Relaxed structures: R-3m Th3N4(0001) on P4/nmm AgLaOS(001)

6 cells of Th3N4(0001) on 5 of AgLaOS(001), with [1-210] along [100]; the film is strained by +4.7% and +0.7% in the plane and −2.7% along its normal. The learned potential PET-MAD placed the film on the substrate, for up to three pairs of terminations. DFT then relaxed up to 6 Å on each side of the interface, with the rest of the substrate held and the rest of the film rigid, and the same atoms of each slab alone.

The interface (20 Ag, 20 La, 48 N, 20 O, 20 S and 36 Th atoms), relaxed in r2SCAN+rVV10:
164
Lattice="4.0521 0 0 0 20.2606 0 0 0 50.4" pbc="T T F"
Ag 0.002 4.048 7.601
Ag 0.002 8.1 7.601
Ag 0.002 12.152 7.601
Ag 0.002 16.204 7.601
Ag 0.002 20.257 7.601
S 4.042 2.021 8.804
S 4.042 6.073 8.804
S 4.042 10.125 8.804
S 4.042 14.177 8.804
S 4.042 18.229 8.804
La 2.024 -0.001 10.453
La 2.024 4.052 10.453
La 2.024 8.104 10.453
La 2.024 12.156 10.453
La 2.024 16.208 10.453
O 4.051 -0.001 11.644
O 4.051 4.051 11.644
O 4.051 8.103 11.644
O 4.051 12.155 11.644
O 4.051 16.208 11.644
O 2.026 2.026 11.67
O 2.026 6.078 11.67
O 2.026 10.13 11.67
O 2.026 14.182 11.67
O 2.026 18.234 11.67
La 0 2.026 12.899
La 0 6.078 12.899
La 0 10.13 12.899
La 0 14.182 12.899
La 0 18.235 12.899
S 2.026 0 14.434
S 2.026 4.052 14.434
S 2.026 8.104 14.434
S 2.026 12.156 14.434
S 2.026 16.209 14.434
Ag 0 0 16.172
Ag 2.026 2.026 16.172
Ag 0 4.052 16.172
Ag 2.026 6.078 16.172
Ag 0 8.104 16.172
Ag 2.026 10.13 16.172
Ag 0 12.156 16.172
Ag 2.026 14.182 16.172
Ag 0 16.209 16.172
Ag 2.026 18.235 16.172
S 0 2.026 17.91
S 0 6.078 17.91
S 0 10.13 17.91
S 0 14.182 17.91
S 0 18.235 17.91
La 2.026 0 19.446
La 2.026 4.052 19.446
La 2.026 8.104 19.446
La 2.026 12.156 19.446
La 2.026 16.209 19.446
O 2.026 2.016 20.643
O 4.052 12.133 20.633
O 2.026 14.209 20.641
O 0 0.001 20.659
O 0 4.051 20.653
O 2.026 6.12 20.721
O 4.051 8.113 20.71
O 0 16.216 20.699
O 2.026 18.207 20.711
O 2.025 10.095 20.753
La 0 2.021 21.883
La 0 6.105 21.927
La 0 14.157 21.874
La 0 18.235 21.905
La 0 10.132 21.962
S 2.024 4.025 23.357
S 2.027 12.338 23.388
S 2.03 20.168 23.482
S 4.048 16.125 24.185
S 0.018 8.124 24.261
Ag 4.051 4.411 24.829
Ag 2.021 14.602 24.76
Ag 2.034 2.092 24.941
Ag 4.051 12.307 24.854
Ag 0.005 19.616 24.923
N 0.009 18.523 26.846
N 4.051 4.89 26.925
Th 0.008 9.193 26.871
N 0.006 11.573 26.892
N 2.04 1.578 27.041
N 2.025 14.983 27.045
Th 0 16.129 27.121
Th 2.025 5.93 27.412
N 2.035 8.291 27.385
Th 2.032 12.609 27.507
Th 2.034 19.516 27.466
Th 0.013 2.65 27.636
N 2.016 3.943 29.079
N 2.042 17.535 29.113
N 0.019 0.558 29.205
N 0.01 7.135 29.163
N 4.044 13.997 29.174
N 2.031 10.852 29.251
Th 2.033 8.48 30.049
Th 2.051 15.103 30.199
Th 0.012 18.486 30.313
Th 2.024 1.635 30.403
Th 0.009 5.147 30.391
Th 0.007 11.764 30.37
N 0.003 2.834 31.437
N 2.029 6.21 31.437
N 0.003 9.587 31.437
N 2.029 12.964 31.437
N 0.003 16.341 31.437
N 2.029 19.718 31.437
Th 0.015 0.633 33.257
Th 2.041 4.01 33.257
Th 0.015 7.387 33.257
Th 2.041 10.764 33.257
Th 0.015 14.141 33.257
Th 2.041 17.517 33.257
N 2.036 1.71 33.775
N 0.01 5.087 33.775
N 2.036 8.464 33.775
N 0.01 11.84 33.775
N 2.036 15.217 33.775
N 0.01 18.594 33.775
N 0.014 0.594 35.668
N 2.04 3.97 35.668
N 0.014 7.347 35.668
N 2.04 10.724 35.668
N 0.014 14.101 35.668
N 2.04 17.477 35.668
Th 2.038 1.673 36.187
Th 0.012 5.049 36.187
Th 2.038 8.426 36.187
Th 0.012 11.803 36.187
Th 2.038 15.18 36.187
Th 0.012 18.556 36.187
N 0.012 2.841 38.005
N 2.038 6.218 38.005
N 0.012 9.595 38.005
N 2.038 12.972 38.005
N 0.012 16.349 38.005
N 2.038 19.725 38.005
Th 0.016 0.749 39.176
Th 2.042 4.126 39.176
Th 0.016 7.502 39.176
Th 2.042 10.879 39.176
Th 0.016 14.256 39.176
Th 2.042 17.633 39.176
N 2.036 1.724 40.296
N 0.01 5.101 40.296
N 2.036 8.478 40.296
N 0.01 11.854 40.296
N 2.036 15.231 40.296
N 0.01 18.608 40.296
Th 2.043 0.12 42.225
Th 0.017 3.497 42.225
Th 2.043 6.874 42.225
Th 0.017 10.251 42.225
Th 2.043 13.627 42.225
Th 0.017 17.004 42.225
N 0.013 1.136 42.706
N 2.039 4.513 42.706
N 0.013 7.889 42.706
N 2.039 11.266 42.706
N 0.013 14.643 42.706
N 2.039 18.02 42.706

The strained slab of R-3m Th3N4(0001) alone (48 N and 36 Th atoms), relaxed in r2SCAN+rVV10:
84
Lattice="4.0521 0 0 0 20.2606 0 0 0 30.24" pbc="T T F"
N 2.043 1.621 7.299
N 0.017 4.998 7.299
N 2.043 8.374 7.299
N 0.017 11.751 7.299
N 2.043 15.128 7.3
N 0.017 18.505 7.3
Th 0.017 2.692 7.762
Th 2.043 6.068 7.762
Th 0.017 9.445 7.761
Th 2.043 12.822 7.762
Th 0.017 16.199 7.762
Th 2.043 19.576 7.762
N 0.015 0.63 9.543
N 2.042 4.008 9.543
N 0.015 7.384 9.543
N 2.041 10.761 9.543
N 0.015 14.137 9.543
N 2.041 17.514 9.543
Th 2.045 1.743 10.67
Th 0.019 5.12 10.67
Th 2.045 8.497 10.67
Th 0.019 11.874 10.671
Th 2.045 15.25 10.67
Th 0.019 18.627 10.67
N 0.013 2.912 11.816
N 2.039 6.289 11.816
N 0.013 9.666 11.816
N 2.039 13.043 11.816
N 0.013 16.419 11.816
N 2.039 19.796 11.816
Th 0.025 0.712 13.636
Th 2.051 4.089 13.636
Th 0.025 7.466 13.636
Th 2.051 10.842 13.636
Th 0.025 14.219 13.636
Th 2.051 17.596 13.636
N 2.046 1.789 14.154
N 0.02 5.165 14.154
N 2.046 8.542 14.154
N 0.02 11.919 14.154
N 2.046 15.296 14.154
N 0.02 18.673 14.154
N 0.024 0.672 16.047
N 2.05 4.049 16.047
N 0.024 7.426 16.047
N 2.05 10.803 16.047
N 0.024 14.18 16.047
N 2.05 17.556 16.047
Th 2.049 1.751 16.566
Th 0.023 5.128 16.566
Th 2.049 8.505 16.566
Th 0.023 11.882 16.566
Th 2.049 15.258 16.566
Th 0.023 18.635 16.566
N 0.023 2.92 18.384
N 2.049 6.297 18.384
N 0.023 9.674 18.384
N 2.049 13.05 18.384
N 0.023 16.427 18.384
N 2.049 19.804 18.384
Th 0.026 0.828 19.555
Th 2.052 4.204 19.555
Th 0.026 7.581 19.555
Th 2.052 10.958 19.555
Th 0.026 14.335 19.555
Th 2.052 17.712 19.555
N 2.047 1.803 20.675
N 0.021 5.18 20.675
N 2.047 8.556 20.675
N 0.021 11.933 20.675
N 2.047 15.31 20.675
N 0.021 18.687 20.675
Th 2.053 0.199 22.604
Th 0.027 3.576 22.604
Th 2.053 6.953 22.604
Th 0.027 10.329 22.604
Th 2.053 13.706 22.604
Th 0.027 17.083 22.604
N 0.023 1.215 23.085
N 2.049 4.591 23.085
N 0.023 7.968 23.085
N 2.049 11.345 23.085
N 0.023 14.722 23.085
N 2.049 18.099 23.085
